Relaxed surfaces of Rb2Pd (Fm-3m)

Miller indices refer to the conventional cell with roughly a = 8.1 Å. A slab's termination, or an adsorbate's site, needn't be the most stable one. Unless it was free, the lattice is the bulk crystal's, which may come from another functional.

A (111) slab (3 Pd and 6 Rb atoms), relaxed in r2SCAN:
9
Lattice="5.7242 0 0 -2.8621 4.9573 0 0 0 27.5845" pbc="T T F"
Rb 2.862 1.652 7.907
Pd 0 0 9.135
Rb 0 3.305 10.311
Rb 0 0 12.608
Pd 0 3.305 13.792
Rb 2.862 1.652 14.977
Rb 0 3.305 17.274
Pd 2.862 1.652 18.449
Rb 0 0 19.678

A (110) slab (10 Pd and 20 Rb atoms), relaxed in r2SCAN:
30
Lattice="5.7242 0 0 0 16.1905 0 0 0 30.2105" pbc="T T F"
Rb 2.862 6.142 7.99
Rb 2.862 10.146 8.095
Pd 0 8.15 8.3
Rb 0 2.248 10.626
Rb 0 13.958 10.739
Pd 2.862 4.118 10.804
Rb 0 6.171 10.943
Rb 0 10.065 11.027
Pd 2.862 12.098 10.975
Pd 0 16.173 13.423
Rb 2.862 2.015 13.507
Rb 2.862 6.106 13.672
Rb 2.862 14.194 13.684
Pd 0 8.136 13.845
Rb 2.862 10.149 13.86
Rb 0 1.994 16.35
Pd 2.862 4.007 16.366
Rb 0 6.037 16.538
Rb 0 14.14 16.527
Rb 0 10.128 16.704
Pd 2.862 12.16 16.787
Pd 0 0.045 19.236
Rb 2.862 2.077 19.184
Rb 2.862 5.972 19.268
Pd 0 8.025 19.407
Rb 2.862 14.375 19.471
Rb 2.862 9.895 19.585
Pd 2.862 3.993 21.91
Rb 0 1.997 22.115
Rb 0 6.001 22.221

A (331) slab (8 Pd and 16 Rb atoms), relaxed in r2SCAN:
24
Lattice="5.7242 0 0 2.8621 12.4756 0 0 0 29.8289" pbc="T T F"
Rb 2.862 2.247 7.931
Pd 5.724 0.252 8.628
Rb 5.724 10.879 8.8
Rb 5.724 6.426 9.783
Pd 2.862 4.631 10.348
Rb 5.724 2.614 10.888
Rb 2.862 11.168 11.659
Pd 5.724 9.194 11.98
Rb 2.862 7.272 12.545
Rb 2.862 3.294 13.537
Pd 5.724 1.273 14.07
Rb 5.724 11.809 14.475
Rb 5.724 7.889 15.354
Pd 2.862 5.949 15.759
Rb 5.724 3.929 16.292
Rb 2.862 12.426 17.284
Pd 5.724 10.504 17.849
Rb 2.862 8.53 18.17
Rb 2.862 4.609 18.94
Pd 5.724 2.591 19.481
Rb 2.862 0.796 20.046
Rb 5.724 8.819 21.029
Pd 2.862 6.971 21.201
Rb 5.724 4.976 21.898

A (211) slab (18 Pd and 36 Rb atoms), relaxed in r2SCAN:
54
Lattice="11.4484 0 0 0 14.0214 0 0 0 30.7719" pbc="T T F"
Rb 0.037 2.625 7.976
Rb 0.016 10.19 7.964
Pd 0.004 13.59 8.417
Rb 2.966 5.97 9.531
Rb 8.467 5.98 9.486
Rb 8.628 12.57 9.583
Rb 2.797 12.544 9.677
Pd 2.648 9.249 9.931
Pd 8.785 9.269 9.87
Pd 0.003 4.524 10.863
Rb 5.729 8.553 10.988
Pd 5.716 4.764 11.161
Rb 5.721 1.419 11.437
Rb 11.421 8.077 11.432
Rb 11.431 0.948 11.477
Rb 8.682 3.604 12.723
Rb 2.757 3.539 12.783
Pd 8.49 0.004 12.892
Pd 2.94 14.005 12.897
Rb 8.637 10.496 13.036
Rb 2.817 10.388 13.128
Rb 5.681 5.956 14.303
Rb 0.044 5.874 14.542
Rb 5.689 12.796 14.594
Pd 5.747 9.37 14.677
Rb 0.042 12.78 14.691
Pd 11.427 9.312 14.793
Pd 8.608 4.71 15.979
Rb 8.544 1.242 16.081
Pd 2.839 4.651 16.095
Rb 2.898 1.225 16.178
Rb 8.543 8.148 16.23
Rb 2.906 8.065 16.468
Rb 5.769 3.634 17.644
Rb 11.398 3.526 17.736
Pd 5.646 0.016 17.875
Pd 0.096 14.018 17.88
Rb 11.353 10.417 18.049
Rb 5.83 10.482 17.989
Rb 8.614 5.944 19.34
Rb 2.865 12.602 19.335
Rb 8.603 13.073 19.295
Pd 2.871 9.258 19.611
Rb 2.857 5.468 19.784
Pd 8.583 9.497 19.909
Pd 5.938 4.772 20.841
Pd 11.249 4.752 20.901
Rb 5.79 1.477 21.095
Rb 11.407 1.451 21.189
Rb 5.621 8.051 21.241
Rb 0.119 8.041 21.286
Pd 8.582 0.432 22.355
Rb 8.57 3.831 22.808
Rb 8.55 11.397 22.796
